Relaxed structures: Fm-3m ScS(100) on Fm-3m Cu(100)

1 cell of ScS(100) on 2 of Cu(100), with [01-1] along [001]; the film is strained by −3.0% and −3.0% in the plane and +0.9% along its normal. The learned potential PET-MAD placed the film on the substrate, for up to three pairs of terminations. DFT then relaxed up to 6 Å on each side of the interface, with the rest of the substrate held and the rest of the film rigid, and the same atoms of each slab alone.

The interface (14 Cu, 5 S and 5 Sc atoms), relaxed in r2SCAN+rVV10:
24
Lattice="2.5239 2.5239 0 -2.5239 2.5239 0 0 0 38.4" pbc="T T F"
Cu 0 2.523 7.138
Cu 0 5.047 7.138
Cu -1.263 3.784 8.856
Cu 1.261 3.784 8.856
Cu 0.001 0.001 10.633
Cu 0.001 2.525 10.633
Cu -1.262 1.262 12.387
Cu 1.262 1.262 12.387
Cu 0 0.001 14.147
Cu 0 2.525 14.147
Cu -1.262 1.264 15.91
Cu 1.262 1.264 15.915
Cu 0.001 0.004 17.67
Cu 0 2.527 17.67
Sc 1.287 1.304 19.934
S -1.236 1.306 20.715
Sc -1.232 1.312 23.286
S 1.292 1.311 23.257
S -1.232 1.313 25.913
Sc 1.292 1.313 25.913
S 1.29 1.306 28.464
Sc -1.233 1.306 28.582
Sc 1.288 1.308 30.932
S -1.236 1.308 31.302

The strained slab of Fm-3m ScS(100) alone (5 S and 5 Sc atoms), relaxed in r2SCAN+rVV10:
10
Lattice="2.5239 2.5239 0 -2.5239 2.5239 0 0 0 24" pbc="T T F"
S -1.234 1.321 6.568
Sc 1.29 1.321 6.969
Sc -1.233 1.322 9.291
S 1.291 1.322 9.452
S -1.232 1.325 12.004
Sc 1.292 1.325 12.004
S 1.289 1.318 14.554
Sc -1.233 1.318 14.673
Sc 1.288 1.32 17.023
S -1.236 1.32 17.393
